Relaxed structures: amorphous Sn80Zn12Al8 oxide

A learned potential made each cell by melting and quenching, and DFT then relaxed it at 0 K.

A cell of the glass, with its volume free (Al2O63Sn28Zn4), relaxed in r2SCAN+rVV10:
97
Lattice="10.5686 0 0 0 10.5686 0 0 0 10.5686" pbc="T T T"
Sn 7.617 0.578 0.242
O 8.865 2.222 0.159
O 1.492 4.668 0.238
O 6.597 9.4 0.279
Sn 0.01 5.999 0.395
O 6.245 2.254 0.534
Sn 7.964 3.864 0.673
O 6.454 5.157 0.763
O 3.952 5.991 0.926
Sn 2.72 0.2 1.309
O 0.498 7.87 1.258
O 3.495 8.848 1.361
Sn 2.833 3.811 1.514
O 9.46 4.928 1.672
Zn 5.406 9.441 1.801
O 2.084 2 1.855
O 4.597 0.61 2.048
O 7.502 0.864 2.286
Sn 5.383 5.774 2.442
O 6.089 7.72 2.358
Sn 5.841 2.135 2.603
O 4.633 3.801 2.566
O 7.5 3.493 2.663
O 9.136 9.597 3.045
O 1.503 10.002 2.969
O 1.953 4.421 3.177
Zn 3.443 8.136 3.194
Sn 0.192 8.337 3.187
O 10.025 2.875 3.337
O 9.226 6.957 3.308
O 1.757 7.162 3.449
Sn 9.076 1.074 3.513
Sn 8.934 4.818 3.614
Sn 7.623 8.194 3.565
O 6.932 5.815 3.805
O 4.201 6.372 4.001
O 6.483 9.725 4.131
Sn 1.185 2.997 4.42
O 5.378 1.681 4.518
Sn 2.323 5.863 4.803
O 0.009 0.8 4.893
O 2.607 1.603 4.898
O 0.248 5.139 4.899
O 3.409 9.14 4.858
Sn 1.747 10.288 5.037
O 8.087 1.728 5.139
O 0.211 8.76 5.238
O 8.345 4.446 5.506
O 7.794 7.685 5.532
O 2.702 4.087 5.649
Sn 6.592 0.321 5.732
Sn 6.358 6.135 5.716
Sn 4.164 2.695 5.834
O 5.576 4.208 5.838
O 0.245 2.831 6.187
Al 9.638 1.389 6.454
O 2.167 7.09 6.528
O 8.484 10.445 6.566
Sn 9.978 4.557 6.711
O 4.973 6.993 6.679
Sn 9.261 8.616 6.678
Sn 3.758 8.507 6.784
O 5.809 1.837 6.972
Sn 7.04 3.462 7.035
O 5.485 9.695 6.975
O 2.508 10.171 6.991
O 9.71 6.548 7.34
O 7.248 5.473 7.43
O 8.822 2.786 7.617
O 0.121 0.737 7.785
O 3.425 2.446 7.807
O 0.925 5.037 7.938
Al 0.956 6.907 7.852
O 0.224 8.633 8.027
O 7.853 8.429 8.199
Sn 2.025 0.719 8.573
O 3.539 5.524 8.6
O 6.077 3.706 8.872
Sn 2.321 3.993 8.902
Sn 8.064 6.548 8.9
O 4.013 8.556 8.868
Sn 6.016 9.07 8.902
O 6.557 0.6 9.044
Zn 9.965 1.799 9.265
Sn 5.078 1.992 9.334
O 1.28 2.392 9.433
O 6.165 6.977 9.478
O 1.317 7.106 9.624
O 8.971 4.898 9.713
Sn 5.069 5.32 9.806
O 3.669 0.69 9.877
Sn 10.541 8.885 10.047
O 9.355 10.417 10.227
O 3.876 3.493 10.327
O 9.192 7.377 10.321
O 1.516 10.15 10.262
Zn 3.099 7.633 10.405

A cell of the glass, with its volume free (Al4O66Sn28Zn4), relaxed in r2SCAN+rVV10:
102
Lattice="10.8556 0 0 0 10.8556 0 0 0 10.8556" pbc="T T T"
O 10.683 1.355 0.091
O 0.704 8.374 0.296
Sn 7.545 6.474 0.417
O 9.594 6.249 0.644
O 5.957 7.802 0.555
O 8.329 8.477 0.639
Sn 4.028 5.154 0.756
O 3.476 8.167 0.944
O 7.541 2.829 0.953
Sn 8.899 1.303 1.118
Al 0.835 4.678 1.211
O 4.095 1.464 1.617
O 2.494 4.11 1.564
O 6.688 10.496 1.691
O 5.207 3.762 1.763
O 1.606 10.241 1.82
O 9.616 10.372 1.764
O 0.93 6.291 1.965
Al 4.976 7.995 2.025
Sn 1.779 8.161 2.017
O 10.307 4.17 2.18
O 7.755 5.636 2.256
O 4.371 6.293 2.397
Sn 8.145 9.23 2.61
Sn 6.979 3.771 2.845
Sn 9.804 6.056 2.795
Zn 0.246 0.353 2.94
O 0.996 2.189 2.948
Sn 2.904 2.585 2.851
Sn 5.112 0.406 2.973
O 9.291 1.766 2.973
O 4.374 9.343 3.073
O 6.507 8.084 3.22
O 6.583 1.796 3.42
O 9.557 7.98 3.454
O 1.701 7.932 3.925
Sn 10.271 3.227 4.042
Al 4.405 5.472 3.994
O 3.446 1.094 4.132
O 5.916 4.752 4.245
O 8.345 3.943 4.277
O 3.204 4.152 4.268
O 8.263 10.117 4.459
O 10.474 5.315 4.581
O 0.233 10.529 4.706
Sn 5.357 8.701 4.869
O 4.242 6.876 5.04
O 5.653 10.805 4.966
Sn 7.514 1.088 5.183
Sn 9.855 8.996 5.309
O 9.338 1.948 5.532
O 0.95 2.745 5.533
Zn 7.124 4.414 5.749
Sn 2.445 7.57 5.724
O 3.563 9.264 5.75
Sn 3.483 0.385 6.019
O 6.429 2.597 6.037
Sn 2.572 3.796 6.224
Sn 0.086 1.018 6.281
O 1.652 5.699 6.324
O 0.62 8.214 6.328
Zn 10.526 6.268 6.356
O 8.964 7.464 6.398
O 6.445 8.658 6.426
O 3.811 2.305 6.702
O 9.765 10.268 6.873
O 1.746 0.201 7.041
O 6.826 5.578 7.217
O 7.43 0.701 7.339
O 3.764 5.007 7.503
Sn 5.745 1.771 7.736
Sn 7.331 7.505 7.676
O 4.474 0.142 7.757
O 2.681 7.61 7.937
Zn 1.223 9.267 7.899
O 1.533 3.713 8.034
O 10.355 1.562 8.261
Sn 8.886 0.001 8.541
Sn 1.952 5.681 8.501
Sn 5.423 5.102 8.611
O 0.145 6.548 8.597
O 6.451 3.33 8.831
O 5.404 7.148 8.795
O 7.639 9.23 8.849
O 8.299 6.778 9.348
O 10.459 9.641 9.336
Al 3.762 0.23 9.443
Sn 0.811 2.523 9.496
O 2.475 9.68 9.495
Sn 3.802 8.071 9.695
O 5.198 1.309 9.774
O 2.235 1.175 9.97
O 4.143 3.895 10.034
Sn 10.077 7.586 10.057
O 4.863 9.755 10.081
O 2.972 6.237 10.205
O 7.987 0.499 10.308
O 0.703 4.268 10.386
Sn 6.771 9.631 10.635
O 6.104 5.22 10.654
Sn 5.765 2.879 10.802
Sn 0.967 10.427 10.788

A cell of the glass, with its volume free (Al2O64Sn28Zn5), relaxed in r2SCAN+rVV10:
99
Lattice="10.6882 0 0 0 10.6882 0 0 0 10.6882" pbc="T T T"
O 5.704 2.246 0.039
O 1.756 6.323 0.02
Sn 10.03 1.571 0.198
Zn 7.35 9.832 0.418
O 7.154 5.261 0.625
Sn 0.281 5.073 0.707
O 4.168 6.143 0.735
O 9.621 3.474 0.803
O 3.625 0.627 0.865
O 8.375 0.767 0.909
Zn 4.077 2.588 1.11
Sn 2.792 7.652 1.181
Sn 5.93 6.734 1.498
O 4.705 8.452 1.473
O 0.678 0.756 1.72
O 10.575 8.449 1.707
O 1.552 3.951 1.872
Zn 8.422 4.366 2.071
O 6.353 10.539 2.136
O 9.942 5.716 2.382
O 7.517 7.515 2.397
Sn 4.389 10.194 2.391
Sn 7.629 1.328 2.645
O 6.725 3.089 2.557
O 2.554 9.28 2.58
O 2.358 6.567 2.753
Sn 1.172 2.334 2.947
Zn 3.211 4.814 2.877
O 5.214 5.425 2.957
Sn 0.645 9.864 3.027
O 9.633 2.067 3.094
O 3.464 2.702 3.063
Sn 9.392 7.487 3.145
O 9.301 9.74 3.567
O 8.368 4.399 4.131
O 4.556 0.371 4.227
O 1.554 0.67 4.151
Sn 6.381 4.45 4.22
O 0.62 8.161 4.213
O 4.316 8.174 4.549
Al 4.132 2.064 4.61
O 0.658 3.477 4.612
Sn 2.499 7.357 4.575
O 7.733 1.236 4.702
Sn 9.455 2.855 4.902
O 2.856 5.316 4.892
O 8.913 7.16 5.129
O 5.594 2.887 5.23
O 6.925 9.151 5.21
Sn 8.747 10.195 5.454
O 6.173 5.69 5.74
O 10.225 1.066 5.796
O 2.882 2.356 5.816
Sn 4.91 9.642 5.783
Sn 1.548 0.861 6.242
Sn 1.787 4.278 6.162
Sn 7.047 7.343 6.16
O 2.856 9.804 6.207
O 1.707 7.28 6.449
Sn 6.89 1.829 6.542
O 8.467 3.195 6.598
O 9.992 9.229 6.665
O 10.6 5.17 6.788
Sn 10.275 7.234 6.759
O 5.269 0.615 6.88
O 8.003 0.267 7.184
O 5.602 8.353 7.294
O 0.902 2.751 7.358
O 8.358 7.066 7.689
O 2.804 4.655 7.887
Sn 2.259 8.682 7.877
O 1.27 10.614 8.042
Sn 9.742 3.741 8.149
Zn 9.727 0.084 8.193
O 6.31 2.49 8.302
O 0.497 7.872 8.543
O 3.303 1.58 8.815
O 3.634 7.462 8.815
O 5.486 5.185 8.917
O 3.745 9.831 8.94
Sn 5.173 0.971 9.033
O 9.378 1.966 9.009
O 8.179 4.674 9.006
Al 5.16 8.577 9.049
Sn 2.087 3.154 9.053
O 0.479 4.313 9.473
Sn 3.663 5.623 9.536
O 6.106 10.057 9.634
Sn 7.938 6.665 9.672
Sn 6.531 3.835 9.834
O 10.48 10.418 10.033
Sn 2.224 0.172 10.051
O 6.148 7.481 10.132
O 8.496 8.606 10.141
O 1.282 1.899 10.362
O 3.358 3.832 10.441
O 9.784 6.454 10.435
Sn 10.485 8.405 10.379
O 1.866 8.956 10.589

A cell of the glass, with its volume free (Al4O66Sn28Zn4), relaxed in r2SCAN+rVV10:
102
Lattice="10.769 0 0 0 10.769 0 0 0 10.769" pbc="T T T"
Sn 3.25 5.23 0.149
O 1.655 6.609 0.058
O 10.293 0.022 0.289
Sn 3.957 10.037 0.323
Sn 6.666 6.243 0.361
O 2.421 0.622 0.683
O 3.956 3.26 0.901
O 4.81 6.311 0.904
Sn 8.828 9.298 0.853
O 7.016 2.425 1.081
Sn 8.773 3.863 1.229
O 10.434 4.961 1.159
O 8.093 0.23 1.628
O 7.34 7.991 1.588
Sn 1.075 10.096 1.628
O 2.815 8.873 1.67
O 10.389 8.569 1.938
O 7.454 5.217 2.019
O 5.06 10.476 1.981
O 2.676 5.276 2.076
Sn 5.598 1.819 2.303
Zn 2.173 7.034 2.655
O 9.328 2.982 2.979
Sn 3.382 3.682 2.978
O 5.4 3.809 2.99
O 10.725 0.485 3.059
O 1.493 2.968 3.243
O 2.31 10.766 3.203
Sn 8.816 0.723 3.431
O 3.995 1.803 3.438
Al 6.599 4.883 3.528
O 0.512 6.003 3.509
Sn 3.876 9.583 3.479
Sn 7.102 7.981 3.609
O 3.767 7.595 3.726
O 6.922 1.357 3.834
Sn 10.74 4.126 3.927
Sn 10.254 7.706 3.874
O 1.303 8.512 4
O 8.701 9.354 3.999
O 8.524 6.712 4.177
O 5.973 6.369 4.263
O 5.877 9.34 4.338
Sn 1.385 1.249 4.405
O 7.455 4.037 4.785
O 3.259 4.599 4.809
O 0.111 2.562 5.33
Sn 4.072 6.478 5.324
O 8.942 0.858 5.497
O 3.696 9.856 5.5
Sn 7.072 2.248 5.646
O 10.105 5.024 5.683
Zn 8.217 5.524 5.828
Al 1.378 8.635 5.832
O 1.011 10.535 5.83
O 2.717 1.81 5.949
O 10.448 7.938 5.952
O 2.173 6.939 6.071
Zn 9.179 9.627 6.078
Sn 5.623 9.567 6.375
O 5.345 2.638 6.508
Al 9.827 1.97 6.604
Sn 3.498 3.569 6.628
O 4.708 5.182 6.749
O 6.684 0.523 6.779
O 4.969 7.689 6.8
O 7.483 8.732 6.838
Sn 0.634 5.871 6.887
Sn 2.69 0.106 7.04
O 8.424 2.976 7.024
O 1.707 4.225 7.281
O 7.472 5.648 7.554
O 1.953 9.051 7.575
O 4.515 10.553 7.828
O 9.692 9.747 8.024
O 10.524 1.617 8.156
Sn 5.542 6.242 8.226
Sn 5.495 1.484 8.283
O 3.924 2.771 8.517
O 0.583 6.944 8.543
O 10.064 4.733 8.625
Zn 0.637 3.283 8.73
Sn 8.097 8.726 8.736
O 2.072 0.848 8.833
Sn 8.015 4.048 8.8
O 3.593 6.149 9.046
O 7.101 2.139 9.172
Sn 2.338 7.837 9.244
Sn 0.287 10.651 9.177
O 6.602 7.556 9.457
O 6.076 4.809 9.595
O 4.079 8.689 9.739
O 7.753 10.273 10.048
O 4.801 0.942 10.248
O 1.858 3.737 10.171
O 9.29 7.885 10.192
O 1.286 9.251 10.239
Sn 3.049 2.127 10.256
Sn 10.478 6.064 10.258
O 9.102 2.656 10.434
O 8.389 5.358 10.419
Al 7.855 1.314 10.666

A cell of the glass, with its volume free (Al2O65Sn29Zn4), relaxed in r2SCAN+rVV10:
100
Lattice="10.7707 0 0 0 10.7707 0 0 0 10.7707" pbc="T T T"
O 6.407 1.697 0.053
Sn 7.234 7.79 0.068
O 6.486 9.629 0.07
O 3.177 4.078 0.18
O 9.702 10.206 0.181
O 5.858 4.699 0.493
O 0.231 4.811 0.541
O 9.33 7.543 0.641
O 1.414 1.089 0.712
Sn 10.208 1.172 1.117
Sn 9.218 5.588 1.235
Sn 0.14 8.695 1.185
O 2.472 9.221 1.151
Sn 2.039 5.294 1.286
Sn 6.538 0.357 1.526
O 4.564 10.638 1.453
O 8.024 3.927 1.709
O 7.3 6.653 1.676
O 8.418 0.964 1.949
O 1.18 7.138 2.008
Sn 2.674 0.289 2.088
O 3.737 6.22 2.069
Sn 5.751 5.557 2.395
O 10.659 10.206 2.553
O 6.256 1.982 2.85
O 10.314 2.499 2.759
O 3.111 1.885 3.045
O 7.08 9.804 3.029
O 9.874 5.531 3.082
Sn 8.195 2.583 3.199
O 1.931 4.545 3.244
Sn 2.743 7.813 3.199
O 4.735 8.129 3.207
O 4.689 4.182 3.399
O 2.7 9.934 3.75
O 9.076 8.096 3.819
Sn 0.211 3.967 4.007
O 6.987 5.478 3.99
Sn 9.077 10.045 3.977
Sn 4.714 2.262 4.117
Al 3.469 4.84 4.507
O 1.079 8.196 4.528
Sn 5.735 9.227 4.459
O 8.352 1.115 4.568
Sn 8.655 6.329 4.606
O 8.964 3.741 4.677
O 2.812 6.46 4.794
O 5.262 0.382 4.948
O 3.194 3.234 5.28
O 10.594 10.597 5.332
O 10.574 5.495 5.465
Sn 1.703 9.878 5.526
O 6.148 2.791 5.609
O 6.208 7.662 5.687
O 7.522 9.838 5.71
O 0.529 2.905 5.859
O 4.743 5.284 5.861
O 3.796 8.949 6.04
Sn 6.946 1.003 6.109
Sn 1.09 6.881 6.072
O 8.774 7.143 6.514
Sn 9.352 3.335 6.595
O 2.669 0.563 6.692
Sn 4.544 7.073 6.788
O 7.807 4.755 6.937
Sn 2.373 2.618 6.978
Zn 9.988 0.306 7.071
O 1.194 8.689 7.105
O 8.554 1.641 7.186
Sn 5.777 4.128 7.165
Sn 7.487 8.53 7.267
O 2.669 6.456 7.39
O 5.829 0.548 7.695
Sn 4.187 10.173 7.663
O 4.183 2.988 7.844
O 5.581 8.619 7.984
O 0.144 6.564 8.064
O 8.922 9.666 8.097
O 10.028 4.149 8.21
Sn 9.012 5.892 8.251
O 5.208 5.774 8.364
O 0.389 0.289 8.604
O 1.622 2.731 8.778
O 6.606 3.245 8.783
Sn 1.721 7.543 8.856
O 7.791 7.369 8.964
O 3.291 8.798 8.981
Zn 5.233 1.822 9.209
Al 10.167 9.834 9.308
O 3.859 0.352 9.534
Zn 1.93 0.969 9.552
Zn 0.194 3.542 9.778
O 0.514 8.612 9.965
O 8.46 5.16 10.15
Sn 4.365 5.505 10.166
O 2.567 6.516 10.334
O 9.458 2.45 10.517
Sn 7.51 3.352 10.552
O 5.175 7.405 10.738
Sn 4.263 9.248 10.724

A cell of the glass, with its volume free (Al2O64Sn28Zn5), relaxed in r2SCAN+rVV10:
99
Lattice="10.7378 0 0 0 10.7378 0 0 0 10.7378" pbc="T T T"
O 0.679 6.197 0.288
O 10.142 2.487 0.361
Al 5.033 4.813 0.583
O 5.318 1.01 0.712
O 1.546 3.818 1.024
O 6.676 4.195 1.01
O 5.539 6.444 1.203
O 7.772 1.627 1.309
O 4.272 3.351 1.272
Sn 4.541 8.239 1.276
O 9.929 10.657 1.517
Sn 7.552 5.988 1.623
O 2.479 1.175 1.737
O 9.402 4.867 1.782
Sn 8.308 9.42 1.793
Zn 1.219 10.265 1.826
O 6.221 9.304 2.047
Sn 5.981 2.448 2.086
Sn 9.039 2.925 2.081
Sn 0.732 5.374 2.116
O 8.711 7.547 2.15
O 2.76 8.911 2.108
O 2.715 5.92 2.326
Sn 2.699 2.98 2.618
O 7.423 3.258 3.403
O 0.505 6.96 3.431
O 1.102 3.869 3.523
O 4.693 8.004 3.452
O 5.504 1.149 3.563
O 9.827 1.951 3.624
Sn 2.581 7.478 3.573
O 7.916 10.321 3.589
O 4.375 3.513 3.743
O 6.983 5.966 3.662
O 0.585 10.283 3.802
Sn 5.817 9.912 3.929
O 2.571 1.693 4.445
O 9.631 4.881 4.435
Sn 9.568 0.055 4.595
Sn 5.484 6.738 4.836
Sn 10.633 3.154 5.033
Sn 7.67 4.492 5.017
Sn 9.929 6.838 4.994
O 2.229 8.747 5.059
Sn 4.414 2.149 5.177
O 4.314 10.446 5.232
O 3.514 6.584 5.266
O 9.336 8.701 5.327
O 6.429 8.524 5.418
Sn 1.852 10.707 5.379
O 0.165 1.203 5.838
O 5.786 4.963 5.789
O 8.669 3.106 6.17
O 8.246 6.161 6.172
O 0.666 6.567 6.263
O 8.499 0.194 6.351
O 1.135 3.804 6.386
O 5.785 1.519 6.497
Sn 2.28 7.689 6.81
Sn 7.907 9.056 6.817
O 2.808 0.928 6.955
O 3.832 3.38 6.981
O 1.137 9.515 7.127
Sn 4.638 10.609 7.226
Zn 9.816 1.253 7.508
Zn 7.243 2.412 7.52
Zn 0.319 5.138 7.534
O 3.738 8.867 7.639
Sn 4.839 4.942 7.75
Sn 2.097 2.674 7.769
O 3.182 6.164 7.845
O 5.891 6.727 7.968
O 6.39 9.807 7.971
O 6.716 4.199 8.211
Sn 7.747 5.972 8.239
O 8.641 7.876 8.221
O 0.22 2.408 8.57
O 9.612 5.394 8.72
O 1.15 7.436 8.757
O 10.047 10.702 8.92
O 4.612 0.816 9.003
Zn 4.804 7.955 8.982
O 1.437 4.461 9.056
Sn 0.863 9.462 9.126
O 7.695 1.43 9.183
O 2.439 2.304 9.744
O 4.258 4.882 9.762
Sn 2.394 6.025 9.79
Sn 6.304 0.074 9.873
Sn 9.904 7.006 9.945
Al 0.862 3.126 10.214
O 7.981 6.466 10.4
O 5.147 9.253 10.385
Sn 9.197 0.804 10.508
O 3.496 7.454 10.458
O 2.055 10.253 10.471
O 10.417 8.739 10.608
O 7.912 9.926 10.644
Sn 3.435 0.936 10.714
